Relaxed structures from a DFT study of cyclo[CH2CH2CHCHCH] adsorbed on N/Ti-terminated TiN(100)

They can include metastable forms and reference structures, such as a clean host or a free molecule. Learned potentials proposed many of the starting structures, and made any amorphous part.

A slab (C5H7N48Ti48), relaxed in rev-vdW-DF2 with the first 48 atoms held:
108
Lattice="10.7848 0 0 -4.148 9.9552 0 0 0 25" pbc="T T F"
N 0.01 0 6
Ti 2.084 0.415 6
N 4.158 0.83 6
Ti 6.232 1.244 6
N 8.306 1.659 6
Ti -0.405 2.074 6
N 1.669 2.489 6
Ti 3.743 2.904 6
N 5.817 3.318 6
Ti 7.891 3.733 6
N -0.82 4.148 6
Ti 1.254 4.563 6
N 3.328 4.978 6
Ti 5.402 5.392 6
N 7.476 5.807 6
Ti -1.234 6.222 6
N 0.84 6.637 6
Ti 2.914 7.052 6
N 4.988 7.466 6
Ti 7.062 7.881 6
N -1.649 8.296 6
Ti 0.425 8.711 6
N 2.499 9.126 6
Ti 4.573 9.54 6
Ti 0.01 0 8.115
N 2.084 0.415 8.115
Ti 4.158 0.83 8.115
N 6.232 1.244 8.115
Ti 8.306 1.659 8.115
N -0.405 2.074 8.115
Ti 1.669 2.489 8.115
N 3.743 2.904 8.115
Ti 5.817 3.318 8.115
N 7.891 3.733 8.115
Ti -0.82 4.148 8.115
N 1.254 4.563 8.115
Ti 3.328 4.978 8.115
N 5.402 5.392 8.115
Ti 7.476 5.807 8.115
N -1.234 6.222 8.115
Ti 0.84 6.637 8.115
N 2.914 7.052 8.115
Ti 4.988 7.466 8.115
N 7.062 7.881 8.115
Ti -1.649 8.296 8.115
N 0.425 8.711 8.115
Ti 2.499 9.126 8.115
N 4.573 9.54 8.115
N 0.012 0 10.241
Ti 2.082 0.404 10.222
N 4.158 0.829 10.245
Ti 6.233 1.258 10.22
N 8.306 1.661 10.242
Ti -0.406 2.071 10.226
N 1.67 2.493 10.24
Ti 3.742 2.932 10.232
N 5.814 3.322 10.244
Ti 7.883 3.728 10.223
N -0.818 4.15 10.241
Ti 1.268 4.595 10.222
Ti 5.379 5.381 10.23
N 7.478 5.808 10.245
Ti -1.203 6.233 10.229
Ti 2.887 7.022 10.232
N 4.985 7.465 10.243
Ti 7.073 7.888 10.22
N -1.645 8.294 10.245
Ti 0.424 8.678 10.227
N 2.498 9.124 10.244
Ti 4.579 9.549 10.22
N 3.325 4.978 10.254
N 0.84 6.635 10.254
Ti 0.013 0.002 12.237
Ti 4.157 0.833 12.231
Ti 8.306 1.662 12.238
Ti 1.669 2.484 12.234
Ti 5.816 3.322 12.241
Ti -0.823 4.147 12.236
Ti 7.476 5.806 12.232
Ti 4.997 7.471 12.227
Ti -1.645 8.295 12.243
Ti 2.498 9.132 12.23
N 1.248 4.55 12.303
Ti 3.32 4.976 12.344
N 2.929 7.079 12.331
N 2.086 0.414 12.385
N 6.232 1.246 12.385
N -0.405 2.076 12.386
N 3.743 2.891 12.377
N 7.89 3.736 12.386
N 5.406 5.4 12.395
N -1.244 6.219 12.379
Ti 0.84 6.63 12.413
N 7.063 7.882 12.385
N 0.429 8.718 12.391
N 4.573 9.542 12.388
H 1.529 3.022 14.52
H -0.375 4.463 14.565
C 1.02 6.215 14.713
C 2.446 6.068 14.839
C 2.873 4.758 14.91
H 3.128 6.92 14.852
H 3.897 4.463 15.147
C 1.673 3.878 15.216
C 0.458 4.86 15.186
H 0.578 7.116 15.158
H 1.781 3.398 16.204
H 0.019 4.951 16.196

A slab (C5H7N48Ti48), relaxed in rev-vdW-DF2 with the first 48 atoms held:
108
Lattice="10.7848 0 0 -4.148 9.9552 0 0 0 25" pbc="T T F"
N 0.01 0 6
Ti 2.084 0.415 6
N 4.158 0.83 6
Ti 6.232 1.244 6
N 8.306 1.659 6
Ti -0.405 2.074 6
N 1.669 2.489 6
Ti 3.743 2.904 6
N 5.817 3.318 6
Ti 7.891 3.733 6
N -0.82 4.148 6
Ti 1.254 4.563 6
N 3.328 4.978 6
Ti 5.402 5.392 6
N 7.476 5.807 6
Ti -1.234 6.222 6
N 0.84 6.637 6
Ti 2.914 7.052 6
N 4.988 7.466 6
Ti 7.062 7.881 6
N -1.649 8.296 6
Ti 0.425 8.711 6
N 2.499 9.126 6
Ti 4.573 9.54 6
Ti 0.01 0 8.115
N 2.084 0.415 8.115
Ti 4.158 0.83 8.115
N 6.232 1.244 8.115
Ti 8.306 1.659 8.115
N -0.405 2.074 8.115
Ti 1.669 2.489 8.115
N 3.743 2.904 8.115
Ti 5.817 3.318 8.115
N 7.891 3.733 8.115
Ti -0.82 4.148 8.115
N 1.254 4.563 8.115
Ti 3.328 4.978 8.115
N 5.402 5.392 8.115
Ti 7.476 5.807 8.115
N -1.234 6.222 8.115
Ti 0.84 6.637 8.115
N 2.914 7.052 8.115
Ti 4.988 7.466 8.115
N 7.062 7.881 8.115
Ti -1.649 8.296 8.115
N 0.425 8.711 8.115
Ti 2.499 9.126 8.115
N 4.573 9.54 8.115
N 0.011 0.003 10.24
Ti 2.083 0.447 10.229
N 4.154 0.833 10.245
Ti 6.223 1.239 10.222
N 8.309 1.662 10.24
Ti -0.382 2.1 10.222
Ti 3.714 2.89 10.227
N 5.817 3.318 10.245
Ti 7.918 3.744 10.231
Ti 1.236 4.528 10.232
N 3.327 4.976 10.243
Ti 5.414 5.399 10.22
N 7.481 5.805 10.244
Ti -1.236 6.195 10.229
N 0.839 6.634 10.243
Ti 2.92 7.06 10.22
N 4.99 7.467 10.242
Ti 7.06 7.872 10.223
N -1.649 8.297 10.245
Ti 0.427 8.724 10.22
N 2.498 9.128 10.241
Ti 4.571 9.538 10.226
N 1.667 2.488 10.254
N -0.819 4.146 10.254
Ti 4.156 0.832 12.243
Ti 8.302 1.658 12.235
Ti 5.82 3.318 12.231
Ti 3.335 4.98 12.229
Ti 7.48 5.807 12.241
Ti 0.841 6.647 12.227
Ti 4.99 7.468 12.237
Ti -1.65 8.296 12.232
Ti 2.5 9.129 12.237
Ti -4.138 9.951 12.236
N -0.414 2.063 12.303
N 1.273 4.588 12.331
N 2.085 0.404 12.378
N 6.231 1.246 12.385
Ti 1.662 2.485 12.403
N 3.748 2.91 12.392
N 7.88 3.729 12.376
Ti -0.816 4.141 12.354
N 5.404 5.393 12.385
N -1.229 6.229 12.394
N 2.915 7.053 12.388
N 7.064 7.881 12.386
N 0.425 8.712 12.385
N 4.574 9.542 12.387
H 8.828 1.792 14.525
H 0.073 0.536 14.555
C 1.215 2.459 14.732
C 0.579 3.735 14.835
C -0.806 3.674 14.871
H 1.137 4.673 14.854
H 2.224 2.357 15.149
H -1.432 4.528 15.136
C 0.146 1.45 15.184
C 9.584 2.243 15.206
H 0.378 1.063 16.192
H 9.106 2.193 16.2

A slab (C5H7N48Ti48), relaxed in rev-vdW-DF2 with the first 48 atoms held:
108
Lattice="10.7848 0 0 -4.148 9.9552 0 0 0 25" pbc="T T F"
N 0.01 0 6
Ti 2.084 0.415 6
N 4.158 0.83 6
Ti 6.232 1.244 6
N 8.306 1.659 6
Ti -0.405 2.074 6
N 1.669 2.489 6
Ti 3.743 2.904 6
N 5.817 3.318 6
Ti 7.891 3.733 6
N -0.82 4.148 6
Ti 1.254 4.563 6
N 3.328 4.978 6
Ti 5.402 5.392 6
N 7.476 5.807 6
Ti -1.234 6.222 6
N 0.84 6.637 6
Ti 2.914 7.052 6
N 4.988 7.466 6
Ti 7.062 7.881 6
N -1.649 8.296 6
Ti 0.425 8.711 6
N 2.499 9.126 6
Ti 4.573 9.54 6
Ti 0.01 0 8.115
N 2.084 0.415 8.115
Ti 4.158 0.83 8.115
N 6.232 1.244 8.115
Ti 8.306 1.659 8.115
N -0.405 2.074 8.115
Ti 1.669 2.489 8.115
N 3.743 2.904 8.115
Ti 5.817 3.318 8.115
N 7.891 3.733 8.115
Ti -0.82 4.148 8.115
N 1.254 4.563 8.115
Ti 3.328 4.978 8.115
N 5.402 5.392 8.115
Ti 7.476 5.807 8.115
N -1.234 6.222 8.115
Ti 0.84 6.637 8.115
N 2.914 7.052 8.115
Ti 4.988 7.466 8.115
N 7.062 7.881 8.115
Ti -1.649 8.296 8.115
N 0.425 8.711 8.115
Ti 2.499 9.126 8.115
N 4.573 9.54 8.115
N 0.008 0.006 10.239
Ti 2.08 0.42 10.224
N 4.16 0.832 10.243
Ti 6.246 1.247 10.231
Ti -0.421 2.095 10.222
N 1.664 2.49 10.239
Ti 3.739 2.901 10.22
N 5.822 3.319 10.242
Ti 7.921 3.723 10.231
Ti 1.228 4.555 10.23
N 3.323 4.976 10.243
Ti 5.406 5.393 10.217
N 7.478 5.804 10.242
Ti -1.231 6.197 10.228
N 0.839 6.637 10.248
Ti 2.915 7.053 10.223
N 4.987 7.471 10.242
Ti 7.061 7.881 10.219
N -1.649 8.292 10.243
Ti 0.423 8.715 10.223
N 2.499 9.127 10.247
Ti 4.571 9.559 10.233
N 8.307 1.659 10.255
N -0.819 4.147 10.253
Ti 4.156 0.831 12.236
Ti 1.672 2.49 12.238
Ti 5.807 3.318 12.228
Ti 3.329 4.979 12.232
Ti 7.475 5.813 12.231
Ti 0.837 6.636 12.242
Ti 4.988 7.467 12.234
Ti -1.651 8.301 12.234
Ti 2.499 9.128 12.241
Ti -4.138 9.952 12.236
Ti 8.313 1.662 12.342
N -0.396 2.066 12.304
N 7.869 3.75 12.33
N 2.084 0.415 12.384
N 6.228 1.248 12.396
N 3.743 2.906 12.383
Ti -0.815 4.143 12.414
N 1.263 4.567 12.38
N 5.4 5.394 12.386
N -1.237 6.227 12.392
N 2.912 7.053 12.387
N 7.062 7.882 12.382
N 0.424 8.711 12.388
N 4.575 9.531 12.379
H -0.073 0.548 14.522
H 1.142 2.604 14.563
C -0.816 3.694 14.711
C 8.706 3.014 14.843
C 8.811 1.642 14.921
H 7.75 3.542 14.854
H 7.978 0.977 15.154
C -0.528 1.286 15.22
C 0.221 2.656 15.185
H -0.749 4.695 15.158
H 10.345 0.801 16.208
H 0.593 2.91 16.194

A slab (C5H7N48Ti48), relaxed in rev-vdW-DF2 with the first 48 atoms held:
108
Lattice="10.7848 0 0 -4.148 9.9552 0 0 0 25" pbc="T T F"
N 0.01 0 6
Ti 2.084 0.415 6
N 4.158 0.83 6
Ti 6.232 1.244 6
N 8.306 1.659 6
Ti -0.405 2.074 6
N 1.669 2.489 6
Ti 3.743 2.904 6
N 5.817 3.318 6
Ti 7.891 3.733 6
N -0.82 4.148 6
Ti 1.254 4.563 6
N 3.328 4.978 6
Ti 5.402 5.392 6
N 7.476 5.807 6
Ti -1.234 6.222 6
N 0.84 6.637 6
Ti 2.914 7.052 6
N 4.988 7.466 6
Ti 7.062 7.881 6
N -1.649 8.296 6
Ti 0.425 8.711 6
N 2.499 9.126 6
Ti 4.573 9.54 6
Ti 0.01 0 8.115
N 2.084 0.415 8.115
Ti 4.158 0.83 8.115
N 6.232 1.244 8.115
Ti 8.306 1.659 8.115
N -0.405 2.074 8.115
Ti 1.669 2.489 8.115
N 3.743 2.904 8.115
Ti 5.817 3.318 8.115
N 7.891 3.733 8.115
Ti -0.82 4.148 8.115
N 1.254 4.563 8.115
Ti 3.328 4.978 8.115
N 5.402 5.392 8.115
Ti 7.476 5.807 8.115
N -1.234 6.222 8.115
Ti 0.84 6.637 8.115
N 2.914 7.052 8.115
Ti 4.988 7.466 8.115
N 7.062 7.881 8.115
Ti -1.649 8.296 8.115
N 0.425 8.711 8.115
Ti 2.499 9.126 8.115
N 4.573 9.54 8.115
Ti 2.06 0.403 10.23
N 4.159 0.83 10.245
Ti 6.263 1.256 10.229
Ti -0.431 2.044 10.232
N 1.666 2.487 10.243
Ti 3.755 2.91 10.22
N 5.822 3.316 10.245
Ti 7.891 3.701 10.227
N -0.82 4.146 10.244
Ti 1.26 4.571 10.22
N 3.33 4.978 10.241
Ti 5.4 5.382 10.222
N 7.476 5.806 10.245
Ti -1.233 6.235 10.22
N 0.839 6.639 10.242
Ti 2.912 7.048 10.226
N 4.988 7.471 10.24
Ti 7.061 7.909 10.232
N -1.653 8.299 10.244
Ti 0.417 8.706 10.223
N 2.501 9.127 10.241
Ti 4.586 9.573 10.222
N 0.007 0 10.254
N 8.306 1.657 10.254
Ti 4.157 0.829 12.232
Ti 1.678 2.494 12.227
Ti 5.821 3.317 12.243
Ti -0.82 4.155 12.23
Ti 3.331 4.979 12.237
Ti 7.475 5.811 12.231
Ti 0.84 6.64 12.238
Ti 4.987 7.462 12.235
Ti -1.651 8.299 12.241
Ti 2.495 9.124 12.236
N -0.39 2.101 12.331
N 4.566 9.527 12.303
Ti -4.147 9.954 12.344
N 2.087 0.422 12.395
N 6.222 1.241 12.379
Ti 8.306 1.652 12.413
N 3.744 2.904 12.385
N 7.895 3.74 12.391
N 1.255 4.564 12.388
N 5.405 5.392 12.385
N -1.235 6.223 12.385
N 2.914 7.053 12.386
N 7.062 7.869 12.377
N 0.423 8.713 12.386
H 4.845 8 14.522
H 2.942 9.442 14.563
C 8.486 1.238 14.713
C 9.912 1.09 14.84
H -0.19 1.941 14.852
C 6.189 9.735 14.914
H 8.044 2.14 15.157
C 4.987 8.856 15.218
H -3.573 9.44 15.152
C 3.773 9.839 15.185
H 5.094 8.377 16.207
H 3.333 9.931 16.194

A slab (C5H7N48Ti48), relaxed in rev-vdW-DF2 with the first 48 atoms held:
108
Lattice="10.7848 0 0 -4.148 9.9552 0 0 0 25" pbc="T T F"
N 0.01 0 6
Ti 2.084 0.415 6
N 4.158 0.83 6
Ti 6.232 1.244 6
N 8.306 1.659 6
Ti -0.405 2.074 6
N 1.669 2.489 6
Ti 3.743 2.904 6
N 5.817 3.318 6
Ti 7.891 3.733 6
N -0.82 4.148 6
Ti 1.254 4.563 6
N 3.328 4.978 6
Ti 5.402 5.392 6
N 7.476 5.807 6
Ti -1.234 6.222 6
N 0.84 6.637 6
Ti 2.914 7.052 6
N 4.988 7.466 6
Ti 7.062 7.881 6
N -1.649 8.296 6
Ti 0.425 8.711 6
N 2.499 9.126 6
Ti 4.573 9.54 6
Ti 0.01 0 8.115
N 2.084 0.415 8.115
Ti 4.158 0.83 8.115
N 6.232 1.244 8.115
Ti 8.306 1.659 8.115
N -0.405 2.074 8.115
Ti 1.669 2.489 8.115
N 3.743 2.904 8.115
Ti 5.817 3.318 8.115
N 7.891 3.733 8.115
Ti -0.82 4.148 8.115
N 1.254 4.563 8.115
Ti 3.328 4.978 8.115
N 5.402 5.392 8.115
Ti 7.476 5.807 8.115
N -1.234 6.222 8.115
Ti 0.84 6.637 8.115
N 2.914 7.052 8.115
Ti 4.988 7.466 8.115
N 7.062 7.881 8.115
Ti -1.649 8.296 8.115
N 0.425 8.711 8.115
Ti 2.499 9.126 8.115
N 4.573 9.54 8.115
Ti 2.054 0.402 10.227
N 4.157 0.829 10.245
Ti 6.259 1.255 10.232
Ti -0.422 2.039 10.232
N 1.668 2.488 10.243
Ti 3.755 2.91 10.22
N 5.822 3.317 10.244
Ti 7.889 3.707 10.23
N -0.82 4.145 10.243
Ti 1.26 4.572 10.22
N 3.33 4.978 10.242
Ti 5.401 5.383 10.223
N 7.476 5.809 10.245
Ti -1.233 6.236 10.22
N 0.839 6.639 10.241
Ti 2.911 7.049 10.226
N 4.989 7.469 10.241
Ti 7.06 7.914 10.229
N -1.653 8.299 10.245
Ti 0.416 8.705 10.222
N 2.502 9.128 10.24
Ti 4.597 9.566 10.222
N 0.008 0 10.253
N 8.307 1.657 10.254
Ti 4.162 0.83 12.231
Ti 1.676 2.491 12.229
Ti 5.821 3.318 12.241
Ti -0.818 4.159 12.227
Ti 3.331 4.979 12.238
Ti 7.476 5.807 12.232
Ti 0.841 6.64 12.237
Ti 4.988 7.463 12.236
Ti -1.651 8.299 12.243
Ti 2.495 9.124 12.235
Ti 8.309 1.652 12.347
N -0.385 2.099 12.33
N 4.563 9.53 12.303
N 2.089 0.421 12.391
N 6.221 1.24 12.377
N 3.745 2.904 12.385
N 7.897 3.739 12.395
N 1.256 4.564 12.388
N 5.405 5.392 12.386
N -1.234 6.223 12.385
N 2.915 7.053 12.387
N 7.062 7.871 12.378
N 0.424 8.713 12.385
Ti -4.144 9.953 12.409
H 3.04 9.226 14.522
H 5.09 8.003 14.563
C 6.193 9.951 14.718
C 9.674 1.261 14.836
H -0.574 2.212 14.849
C 8.297 1.169 14.897
H 7.646 2.01 15.143
C 5.146 8.922 15.187
C 3.782 9.683 15.213
H -3.587 9.875 15.154
H 5.392 8.547 16.195
H 3.299 9.612 16.204
